Relaxed structures from a DFT study of P on S's site in ZnS (F-43m)

They can include metastable forms and reference structures, such as a clean host or a free molecule. Learned potentials proposed many of the starting structures, and made any amorphous part.

A periodic cell (PS127Zn128, charge +1), relaxed in HSE06:
256
Lattice="-10.8506 10.8506 10.8506 10.8506 -10.8506 10.8506 10.8506 10.8506 -10.8506" pbc="T T T"
Zn 10.848 8.242 -8.14
S 9.426 7.017 -6.723
Zn 10.719 5.558 -5.484
Zn 5.425 5.442 -5.418
Zn 8.064 8.277 -5.352
Zn 8.128 13.571 -5.417
S 6.773 6.806 -4.061
S 12.188 6.77 -4.114
S 6.769 12.222 -4.058
S 9.496 9.558 -4.027
Zn 10.829 2.746 -2.716
Zn 16.29 2.707 -2.698
Zn 8.14 5.437 -2.732
Zn 13.518 5.435 -2.718
Zn 5.414 8.147 -2.702
Zn 10.846 8.145 -2.73
Zn 2.713 10.847 -2.715
Zn 8.126 10.889 -2.681
Zn 5.413 13.568 -2.703
Zn 2.719 16.293 -2.712
S 4.079 1.371 -1.368
S 6.799 4.07 -1.375
S 12.2 4.067 -1.362
S 17.622 4.076 -1.366
S 4.076 6.764 -1.364
S 9.499 6.784 -1.372
S 14.902 6.775 -1.378
S 6.779 9.5 -1.351
S 4.061 12.2 -1.35
S 1.365 14.941 -1.349
S 6.762 14.921 -1.339
Zn 5.457 0.039 -0.011
Zn 10.844 -0.001 0
Zn 16.279 -0.001 0.001
Zn 2.72 2.72 -0.009
Zn 8.152 2.722 -0.011
Zn 13.555 2.705 -0.001
Zn 5.44 5.415 -0.011
Zn 10.843 5.433 -0.003
Zn 16.252 5.419 -0.01
Zn 2.722 8.102 -0.006
Zn 8.142 8.137 -0.01
Zn 13.547 8.129 -0.011
Zn 5.422 10.846 0.002
Zn 10.849 10.849 -0.003
Zn 2.705 13.569 -0.014
Zn 8.126 13.573 0.014
Zn 5.405 16.287 0.002
Zn 0.111 16.35 0.073
S 20.328 -1.3 1.34
S 17.616 1.377 1.347
S 14.902 4.07 1.348
S 6.801 6.765 1.346
S 4.095 9.447 1.348
S 1.418 12.062 1.295
S 1.414 17.868 1.289
S 9.489 -1.356 1.355
S 14.927 -1.358 1.357
S 4.11 -1.293 1.358
S 12.203 1.35 1.352
S 1.36 1.376 1.351
S 6.805 1.378 1.356
S 4.081 4.069 1.35
S 9.505 4.067 1.352
S 1.36 6.76 1.351
S 12.199 6.781 1.353
S 9.492 9.494 1.351
S 6.764 12.21 1.364
S 4.024 14.937 1.365
P -0.789 15.207 1.924
Zn -0.204 13.076 2.508
Zn 2.653 16.408 2.582
Zn 5.407 -2.705 2.708
Zn 10.849 -2.708 2.711
Zn 16.293 -2.709 2.717
Zn 2.726 0.037 2.711
Zn 8.134 -0.002 2.712
Zn 13.564 -0.002 2.71
Zn 18.974 0.035 2.713
Zn 0 2.72 2.713
Zn 5.439 2.723 2.711
Zn 10.849 2.705 2.712
Zn 16.26 2.721 2.711
Zn 2.723 5.411 2.713
Zn 8.153 5.419 2.712
Zn 13.545 5.418 2.711
Zn -0.002 8.088 2.711
Zn 5.448 8.1 2.711
Zn 10.848 8.142 2.711
Zn 2.73 10.744 2.714
Zn 8.137 10.85 2.706
Zn 5.422 13.597 2.692
Zn -2.641 16.35 2.825
S 0.78 15.224 3.494
S 4.082 12.165 4.033
S 14.926 -4.063 4.064
S 6.771 -1.357 4.068
S 12.207 -1.356 4.067
S 1.37 -1.298 4.083
S 17.591 -1.294 4.067
S -1.362 1.376 4.073
S 4.084 1.379 4.077
S 9.494 1.35 4.071
S 14.895 1.376 4.066
S 1.36 4.07 4.074
S 6.797 4.07 4.074
S 12.193 4.066 4.071
S 17.621 4.068 4.07
S -1.362 6.76 4.074
S 4.086 6.761 4.075
S 9.499 6.781 4.07
S 14.897 6.763 4.076
S 1.364 9.437 4.077
S 6.796 9.47 4.062
S 12.204 9.495 4.07
S -1.418 12.062 4.131
S 9.489 12.201 4.066
S -4.062 14.941 4.078
S 6.775 14.918 4.062
S 4.023 17.62 4.05
Zn 2.699 -2.691 5.413
Zn 8.126 -2.721 5.409
Zn 13.567 -2.711 5.42
Zn -0.003 0.037 5.439
Zn 5.424 0.006 5.424
Zn 10.855 -0.001 5.422
Zn 16.244 0.038 5.434
Zn 2.719 2.722 5.432
Zn 8.145 2.708 5.424
Zn 13.549 2.721 5.432
Zn 0 5.411 5.437
Zn 5.45 5.419 5.437
Zn 10.856 5.433 5.426
Zn 16.265 5.416 5.429
Zn -2.72 8.102 5.435
Zn 2.731 8.094 5.444
Zn 8.152 8.128 5.437
Zn 13.557 8.14 5.429
Zn 0.001 10.744 5.443
Zn -5.428 10.847 5.426
Zn 5.46 10.803 5.424
Zn 10.848 10.848 5.427
Zn -2.728 13.569 5.418
Zn 8.137 13.556 5.417
Zn 2.976 13.244 5.689
S -1.349 14.937 6.738
S 6.76 -4.075 6.764
S 12.213 -4.087 6.759
S 4.064 -1.352 6.777
S 9.499 -1.379 6.765
S 14.915 -1.352 6.781
S 1.364 1.379 6.798
S 6.79 1.355 6.793
S 12.2 1.355 6.792
S -1.363 4.069 6.794
S 4.08 4.076 6.793
S 9.5 4.068 6.784
S 14.909 4.069 6.789
S -4.077 6.764 6.789
S 1.362 6.761 6.799
S 6.8 6.773 6.804
S 12.202 6.788 6.789
S -1.365 9.447 6.808
S 4.073 9.482 6.786
S 9.494 9.493 6.79
S -4.063 12.2 6.775
S 1.32 12.165 6.795
S 6.771 12.202 6.774
S 4.055 14.928 6.768
Zn 8.127 -5.431 8.115
Zn 13.566 -5.434 8.127
Zn 10.849 -2.754 8.11
Zn 5.412 -2.716 8.125
Zn 2.711 0.006 8.137
Zn 8.14 -0.044 8.103
Zn 5.416 2.713 8.129
Zn 10.875 2.747 8.132
Zn 8.19 5.44 8.15
Zn -5.416 8.147 8.128
Zn -2.711 10.846 8.136
Zn 8.139 10.85 8.141
Zn -5.416 13.568 8.126
Zn -0.002 2.723 8.152
Zn -2.724 5.415 8.153
Zn 2.723 5.419 8.163
Zn -0.003 8.1 8.162
Zn 5.44 8.132 8.153
Zn 10.854 8.142 8.155
Zn 2.711 10.803 8.173
S 9.484 -9.473 9.478
S 12.207 -6.783 9.483
S 9.486 -4.087 9.478
S 1.355 -1.357 9.484
S 6.778 -1.365 9.491
S 12.221 -1.413 9.457
S 9.536 1.314 9.48
S -1.358 1.378 9.518
S 4.079 1.355 9.503
S 1.361 4.07 9.511
S 6.803 4.077 9.516
S -6.775 6.806 9.486
S -1.368 6.765 9.514
S 4.091 6.773 9.513
S 9.526 6.768 9.537
S -4.064 9.5 9.492
S 1.349 9.47 9.509
S 6.789 9.492 9.502
S -1.349 12.21 9.477
S 4.061 12.202 9.484
Zn 7.885 2.395 10.599
Zn 10.85 -10.816 10.837
Zn 8.132 -8.131 10.846
Zn 10.848 -5.439 10.84
Zn 8.121 -2.751 10.834
Zn 10.866 -0.117 10.817
Zn -8.066 8.276 10.778
Zn 5.39 -0.044 10.853
Zn 2.711 2.708 10.859
Zn -0.001 5.419 10.866
Zn 5.436 5.44 10.903
Zn -2.723 8.137 10.855
Zn 2.723 8.128 10.866
Zn 8.153 8.139 10.866
S 9.489 -6.781 12.203
S 6.765 -4.087 12.199
S 4.052 -1.379 12.212
S 9.486 -1.405 12.199
S 6.766 1.314 12.249
S 1.358 1.35 12.207
S -1.362 4.067 12.218
S 4.071 4.068 12.213
S -4.086 6.784 12.213
S 1.356 6.781 12.213
S 6.824 6.768 12.239
Zn 8.127 -5.439 13.561
Zn 5.396 -2.754 13.562
Zn 8.104 -0.117 13.579
Zn 2.708 -0.001 13.568
Zn -0.002 2.705 13.562
Zn 5.419 2.747 13.589
Zn -2.716 5.433 13.557
Zn 2.713 5.433 13.569
S 6.744 -1.413 14.935
S 4.078 1.355 14.913
S 1.358 4.066 14.907
S -1.36 6.781 14.912
Zn -5.432 5.435 16.232
Zn 2.718 2.721 16.263
Zn -0.002 5.418 16.258
S 4.068 -1.352 17.628
S 1.353 1.376 17.609
S -1.365 4.07 17.615
S 4.076 4.069 17.623
Zn 2.72 0.038 18.957
Zn -0.002 2.721 18.974
S 1.354 -1.294 20.304

A periodic cell (PS127Zn128, net moment 1 μB), relaxed in HSE06:
256
Lattice="-10.8506 10.8506 10.8506 10.8506 -10.8506 10.8506 10.8506 10.8506 -10.8506" pbc="T T T"
S 9.519 9.5 -9.489
Zn 10.871 8.128 -8.121
S 9.496 6.779 -6.78
S 6.788 9.501 -6.757
Zn 10.855 5.423 -5.421
Zn 8.155 8.128 -5.404
Zn 10.828 10.8 -5.447
Zn 5.415 10.868 -5.404
Zn 8.088 13.542 -5.447
S 9.494 4.068 -4.069
S 6.779 6.778 -4.067
S 12.212 6.774 -4.063
S 9.498 9.465 -4.038
S 6.752 12.211 -4.038
Zn 10.85 2.711 -2.712
Zn 8.139 5.423 -2.71
Zn 13.567 5.419 -2.709
Zn 5.426 8.139 -2.71
Zn 10.857 8.12 -2.694
Zn 8.136 10.85 -2.716
Zn 2.71 10.852 -2.71
Zn 5.407 13.571 -2.694
S 9.494 1.355 -1.357
S 14.922 1.357 -1.354
S 6.782 4.068 -1.357
S 12.206 4.065 -1.355
S 4.069 6.783 -1.357
S 6.78 9.493 -1.353
S 9.493 12.206 -1.359
S 9.492 6.77 -1.345
S 4.057 12.205 -1.345
Zn 0.021 0.017 -0.011
Zn 5.426 -0.001 -0.001
Zn 16.274 0.004 -0.001
Zn 2.731 2.72 -0.018
Zn 8.136 2.711 0
Zn 13.56 2.712 0.002
Zn 5.427 5.427 -0.001
Zn 10.85 5.418 0.007
Zn 2.714 8.141 -0.001
Zn 8.137 8.137 0.001
Zn -0.002 10.85 0
Zn 5.424 10.85 0.001
Zn 2.705 13.564 0.007
Zn -0.001 16.274 0.002
S 1.387 1.36 1.326
S 9.493 -1.357 1.355
S 14.926 -1.352 1.361
S 6.78 1.356 1.357
S 12.206 1.354 1.356
S 17.638 1.382 1.362
S 4.073 4.072 1.354
S 9.492 4.065 1.36
S 14.915 4.071 1.354
S 1.359 6.786 1.354
S 6.781 6.782 1.358
S 12.205 6.781 1.357
S -1.357 9.493 1.357
S 4.069 9.495 1.358
S 9.494 9.495 1.355
S 1.351 12.205 1.36
S 6.782 12.207 1.355
S 4.068 14.918 1.357
S 1.358 17.628 1.354
Zn 18.915 -0.073 2.638
Zn 5.426 -2.713 2.712
Zn 16.275 -2.713 2.717
Zn 2.709 -0.001 2.711
Zn 8.136 0 2.712
Zn 13.561 0.002 2.715
Zn -0.023 2.691 2.661
Zn 5.422 2.712 2.713
Zn 10.849 2.711 2.714
Zn 16.265 2.734 2.73
Zn 2.708 5.421 2.711
Zn 8.135 5.424 2.714
Zn 13.561 5.428 2.714
Zn -0.001 8.135 2.713
Zn 5.423 8.136 2.713
Zn 10.848 8.138 2.711
Zn -2.714 10.849 2.712
Zn 2.711 10.849 2.714
Zn 8.137 10.85 2.711
Zn -0.002 13.563 2.714
Zn 5.425 13.562 2.711
Zn -2.711 16.274 2.715
Zn 2.715 16.274 2.714
S 9.494 -4.069 4.067
S 14.922 -4.066 4.07
S 1.387 -1.386 4.073
S 6.78 -1.356 4.069
S 12.206 -1.356 4.067
P -1.302 1.411 4.124
S 4.066 1.355 4.068
S 9.492 1.357 4.069
S 14.917 1.359 4.071
S 1.345 4.059 4.051
S 6.779 4.069 4.07
S 12.205 4.069 4.069
S -1.358 6.779 4.068
S 4.066 6.779 4.069
S 9.492 6.782 4.069
S -4.069 9.494 4.069
S 1.356 9.492 4.07
S 6.78 9.493 4.068
S -1.357 12.205 4.069
S 4.069 12.206 4.069
S 1.356 14.918 4.069
Zn 10.85 -5.425 5.423
Zn 2.731 -2.731 5.432
Zn 8.136 -2.712 5.423
Zn 13.56 -2.71 5.424
Zn 5.422 0.001 5.424
Zn 10.849 0.002 5.423
Zn 2.695 2.706 5.418
Zn 8.135 2.713 5.426
Zn 13.56 2.717 5.43
Zn -0.007 5.408 5.418
Zn 5.419 5.422 5.426
Zn 10.848 5.426 5.425
Zn -2.712 8.135 5.424
Zn 2.709 8.133 5.426
Zn 8.135 8.137 5.424
Zn -5.425 10.85 5.423
Zn 0 10.849 5.426
Zn 5.424 10.849 5.424
Zn -2.711 13.563 5.423
Zn 2.713 13.562 5.425
Zn -5.424 16.274 5.425
S 9.494 -6.781 6.78
S 6.782 -4.069 6.78
S 12.206 -4.067 6.778
S 4.073 -1.359 6.785
S 9.492 -1.352 6.777
S 14.915 -1.359 6.783
S 1.346 1.339 6.772
S 6.779 1.358 6.781
S 12.205 1.357 6.782
S -1.374 4.06 6.772
S 4.06 4.064 6.776
S 9.493 4.07 6.783
S 14.911 4.075 6.787
S -4.072 6.786 6.785
S 1.351 6.773 6.776
S 6.779 6.782 6.783
S 12.203 6.783 6.781
S -1.355 9.492 6.781
S 4.069 9.492 6.783
S 9.492 9.495 6.78
S -4.065 12.205 6.777
S 1.357 12.206 6.783
S 6.781 12.205 6.781
S 4.07 14.916 6.781
Zn 10.855 -8.133 8.135
Zn 8.139 -5.423 8.135
Zn 13.567 -5.421 8.132
Zn 5.427 -2.713 8.14
Zn 10.85 -2.706 8.131
Zn 2.708 -0.002 8.134
Zn 8.136 0.001 8.136
Zn -0.007 2.706 8.12
Zn 5.419 2.714 8.135
Zn 10.848 2.712 8.138
Zn -2.715 5.422 8.134
Zn 2.709 5.423 8.135
Zn 8.135 5.426 8.138
Zn 13.557 5.429 8.142
Zn -5.426 8.141 8.14
Zn 0.001 8.133 8.135
Zn 5.426 8.139 8.14
Zn 10.85 8.14 8.135
Zn -2.712 10.849 8.136
Zn 2.713 10.849 8.138
Zn -8.136 10.852 8.135
Zn 8.14 10.853 8.136
Zn -5.419 13.564 8.131
Zn 5.427 13.563 8.135
S 9.496 -9.492 9.491
S 6.779 -6.779 9.49
S 12.212 -6.776 9.486
S 4.069 -4.07 9.495
S 9.492 -4.058 9.483
S 1.359 -1.359 9.499
S 6.781 -1.354 9.494
S 12.205 -1.356 9.494
S 4.066 1.356 9.491
S 9.493 1.356 9.494
S -4.072 4.072 9.499
S 1.351 4.064 9.485
S 6.779 4.07 9.494
S 12.203 4.069 9.496
S -6.783 6.783 9.495
S -1.357 6.779 9.492
S 4.068 6.782 9.494
S 9.495 6.784 9.496
S -4.067 9.495 9.494
S 1.357 9.492 9.494
S 6.786 9.499 9.501
S -6.771 12.206 9.483
Zn 8.155 -8.117 10.84
Zn 10.857 -5.406 10.832
Zn 8.137 -2.711 10.85
Zn -0.001 0.001 10.847
Zn 5.423 0.001 10.848
Zn -2.712 2.712 10.847
Zn 2.709 2.714 10.845
Zn 8.135 2.712 10.849
Zn 0.001 5.423 10.845
Zn -2.712 8.136 10.848
Zn 8.141 8.137 10.849
Zn -0.001 10.849 10.849
Zn 5.426 -5.422 10.852
Zn 2.714 -2.713 10.853
Zn -5.426 5.428 10.853
Zn 5.425 5.428 10.851
Zn -8.135 8.139 10.852
Zn 2.715 8.139 10.851
S 9.498 -6.751 12.177
S 6.78 -4.066 12.205
S 4.069 -1.354 12.207
S 1.356 1.358 12.205
S 6.78 1.356 12.206
S -1.355 4.069 12.205
S 4.069 4.07 12.204
S 9.492 4.068 12.207
S -4.067 6.782 12.207
S 1.357 6.782 12.204
S 6.786 6.789 12.211
S -6.779 9.493 12.205
Zn 8.136 -5.428 13.562
Zn 5.424 -2.711 13.562
Zn 2.711 0.001 13.561
Zn 0 2.713 13.561
Zn 5.424 2.712 13.561
Zn -2.712 5.424 13.561
Zn 2.713 5.426 13.561
Zn -0.001 8.137 13.561
S 6.752 -6.751 14.924
S 4.057 -4.058 14.918
S 1.351 -1.352 14.917
S -1.357 1.357 14.917
S 4.069 1.356 14.918
S -4.065 4.065 14.917
S 1.357 4.07 14.918
S 6.782 4.068 14.917
S -6.771 6.77 14.918
Zn 5.407 -5.406 16.283
Zn 2.705 -2.706 16.276
Zn -0.002 0.002 16.275
Zn -2.711 2.711 16.275
Zn 2.713 2.712 16.274
Zn -5.419 5.418 16.276
S 4.068 -1.356 17.631
S 1.356 1.357 17.631
S 4.07 4.069 17.628
S 1.358 -1.359 20.34

A periodic cell (PS127Zn128, charge -1), relaxed in HSE06:
256
Lattice="-10.8506 10.8506 10.8506 10.8506 -10.8506 10.8506 10.8506 10.8506 -10.8506" pbc="T T T"
Zn 8.139 10.839 -8.14
S 9.484 6.801 -6.762
S 6.776 9.499 -6.777
S 9.493 12.205 -6.783
Zn 5.421 5.422 -5.422
Zn 8.14 8.142 -5.422
Zn 13.559 8.134 -5.429
Zn 10.85 10.845 -5.428
Zn 5.423 10.852 -5.424
S 4.059 4.07 -4.06
S 14.928 4.068 -4.06
S 6.776 6.787 -4.064
S 12.205 6.781 -4.069
S 4.066 9.497 -4.067
S 9.492 9.504 -4.06
S 6.781 12.21 -4.067
S 4.078 14.921 -4.079
Zn 16.28 2.712 -2.708
Zn 2.708 5.426 -2.708
Zn 8.139 5.423 -2.725
Zn 13.561 5.425 -2.718
Zn 5.423 8.139 -2.711
Zn 10.85 8.136 -2.718
Zn 2.708 10.854 -2.709
Zn 8.136 10.855 -2.709
Zn 5.419 13.563 -2.711
Zn 2.716 16.273 -2.717
S 4.07 1.359 -1.357
S 9.495 1.357 -1.359
S 14.921 1.356 -1.354
S 1.352 4.069 -1.353
S 6.782 4.07 -1.358
S 12.205 4.068 -1.359
S 4.067 6.782 -1.354
S 9.493 6.78 -1.359
S 14.917 6.779 -1.357
S 1.355 9.494 -1.355
S 6.781 9.496 -1.354
S 12.204 9.492 -1.357
S 4.069 12.208 -1.355
S 1.375 14.929 -1.376
Zn 5.429 0.004 -0.001
Zn 10.849 0.001 -0.002
Zn 2.711 2.71 0.001
Zn 8.139 2.714 -0.004
Zn 13.562 2.713 -0.002
Zn 18.99 2.709 0.002
Zn -0.002 5.429 0.002
Zn 5.426 5.424 -0.002
Zn 10.848 5.424 -0.004
Zn 2.71 8.143 0
Zn 8.138 8.137 -0.002
Zn 13.558 8.134 -0.001
Zn -0.002 10.875 0.001
Zn 5.42 10.853 0
Zn 2.687 13.564 0.001
Zn 8.133 13.565 0.002
Zn -0.041 16.236 0.04
Zn 5.413 16.274 0.002
Zn -0.002 21.689 0.002
S 1.375 17.651 1.347
S 9.494 -1.356 1.356
S 4.078 -1.347 1.355
S 14.91 -1.347 1.357
S 1.355 1.354 1.355
S 6.785 1.36 1.357
S 12.202 1.36 1.356
S 17.633 1.354 1.357
S -1.357 4.069 1.356
S 4.068 4.069 1.356
S 9.494 4.069 1.356
S 14.919 4.069 1.356
S 1.355 6.784 1.357
S 6.785 6.778 1.356
S 12.202 6.778 1.356
S -1.357 9.5 1.356
S 4.078 9.485 1.357
S 9.494 9.494 1.356
S 1.375 12.187 1.366
S 6.779 12.208 1.357
P -1.357 14.92 1.356
S 4.063 14.919 1.356
S -1.357 20.339 1.356
Zn 10.852 -2.714 2.712
Zn 16.272 -2.709 2.71
Zn 2.71 -0.005 2.713
Zn 8.138 0.001 2.715
Zn 13.558 0.004 2.713
Zn -0.002 2.709 2.711
Zn 5.426 2.713 2.715
Zn 10.848 2.714 2.716
Zn 16.276 2.71 2.712
Zn -2.712 5.429 2.711
Zn 2.711 5.427 2.712
Zn 8.139 5.424 2.716
Zn 13.562 5.424 2.715
Zn -0.002 8.15 2.711
Zn 5.429 8.134 2.713
Zn 10.849 8.137 2.715
Zn 2.716 10.847 2.71
Zn -2.712 10.875 2.711
Zn 8.135 10.851 2.712
Zn -0.041 13.603 2.672
Zn 5.413 13.565 2.711
Zn -2.673 16.236 2.672
Zn 2.687 16.275 2.711
Zn -0.002 18.964 2.711
S 14.914 -4.064 4.074
S 1.355 -1.356 4.068
S 6.781 -1.358 4.066
S 12.204 -1.355 4.069
S 4.067 1.356 4.066
S 9.493 1.357 4.071
S 14.917 1.359 4.069
S -4.066 4.069 4.065
S 1.352 4.069 4.065
S 6.782 4.068 4.071
S 12.205 4.07 4.071
S -1.356 6.784 4.068
S 4.07 6.779 4.069
S 9.495 6.78 4.071
S -4.069 9.494 4.068
S 1.361 9.489 4.074
S 6.784 9.492 4.069
S -1.348 12.187 4.088
S 4.074 12.202 4.074
S -4.089 14.929 4.088
S 1.375 14.91 4.088
S 6.779 14.918 4.068
Zn 10.852 -5.426 5.424
Zn 8.136 -2.717 5.421
Zn 13.561 -2.711 5.427
Zn 5.423 -0.002 5.424
Zn 10.85 0.002 5.43
Zn -2.713 2.71 5.424
Zn 2.708 2.712 5.421
Zn 8.139 2.714 5.437
Zn 13.561 2.712 5.43
Zn -5.422 5.426 5.421
Zn -0.001 5.427 5.424
Zn 5.427 5.425 5.43
Zn 10.848 5.423 5.437
Zn -2.713 8.143 5.423
Zn 2.714 8.136 5.427
Zn 8.137 8.136 5.43
Zn -0.004 10.847 5.429
Zn 5.426 10.849 5.427
Zn -5.422 10.854 5.421
Zn -2.712 13.564 5.4
Zn 2.716 13.566 5.429
Zn -0.002 16.275 5.401
Zn 5.419 16.276 5.423
S 9.494 -6.782 6.781
S 6.781 -4.072 6.78
S 12.204 -4.069 6.783
S 4.066 -1.359 6.779
S 9.492 -1.366 6.772
S 1.353 1.356 6.78
S 6.776 1.351 6.776
S 12.205 1.357 6.781
S -1.357 4.069 6.782
S 4.059 4.068 6.772
S 9.494 4.069 6.787
S -4.067 6.782 6.78
S 1.356 6.779 6.783
S 6.782 6.781 6.781
S 12.212 6.787 6.776
S -6.78 9.497 6.779
S -1.356 9.485 6.791
S 4.071 9.492 6.784
S 9.495 9.504 6.772
S -4.069 12.208 6.782
S 1.361 12.202 6.787
S 6.784 12.207 6.783
S -1.357 14.92 6.776
Zn 10.849 -8.14 8.139
Zn 8.138 -5.423 8.139
Zn 5.423 -2.714 8.136
Zn 10.85 -2.708 8.14
Zn 2.711 -0.002 8.136
Zn 8.14 -0.004 8.134
Zn 0.002 2.713 8.139
Zn 5.421 2.715 8.134
Zn -2.715 5.424 8.139
Zn 2.717 5.425 8.14
Zn -5.424 8.139 8.136
Zn 0 8.134 8.142
Zn 5.428 8.134 8.142
Zn 10.847 8.142 8.134
Zn 2.714 10.849 8.139
Zn 8.137 10.845 8.14
Zn -8.137 10.852 8.136
Zn -2.713 10.853 8.133
Zn -5.424 13.563 8.133
Zn -0.002 13.565 8.126
Zn 10.849 2.714 8.163
Zn 8.139 5.424 8.163
S 9.495 -9.496 9.495
S 6.785 -6.781 9.498
S 9.493 -4.067 9.495
S 6.776 -1.362 9.489
S 9.484 1.337 9.475
S -1.357 1.36 9.498
S 4.063 1.351 9.489
S -4.072 4.07 9.495
S 1.358 4.068 9.495
S 6.762 4.059 9.475
S -6.777 6.787 9.489
S -1.357 6.778 9.498
S 4.068 6.781 9.495
S 9.503 6.801 9.475
S -9.49 9.499 9.489
S -4.067 9.496 9.494
S 1.356 9.492 9.497
S 6.782 9.494 9.495
Zn 5.426 -5.423 10.851
Zn 8.139 -2.701 10.852
Zn 0.002 0.001 10.851
Zn 5.421 -0.004 10.853
Zn 2.724 2.714 10.852
Zn 8.177 2.753 10.891
Zn 0.003 5.424 10.852
Zn 5.449 5.424 10.852
Zn -8.135 8.142 10.853
Zn -2.715 8.137 10.851
Zn 2.717 8.136 10.85
Zn 8.138 8.113 10.852
Zn 5.427 10.845 10.85
S 6.782 -4.067 12.206
S 4.059 -1.366 12.206
S 6.762 1.337 12.197
S 1.358 1.357 12.206
S -1.357 4.069 12.207
S 4.074 4.069 12.207
S -4.072 6.78 12.206
S 1.358 6.78 12.208
S 6.762 6.801 12.216
Zn 5.427 -2.708 13.563
Zn 2.717 0.002 13.563
Zn 0.003 2.714 13.561
Zn 5.449 2.714 13.562
Zn -2.717 5.424 13.561
Zn 2.724 5.423 13.561
Zn -5.431 8.136 13.563
S 4.07 -4.069 14.917
S 1.356 -1.355 14.917
S -1.357 1.36 14.916
S 4.068 1.357 14.918
S 1.358 4.07 14.918
S -6.782 6.781 14.918
S -1.357 6.778 14.916
Zn 2.714 -2.711 16.274
Zn 0 0.004 16.271
Zn -2.715 2.713 16.275
Zn 2.717 2.713 16.274
S 1.356 1.359 17.63
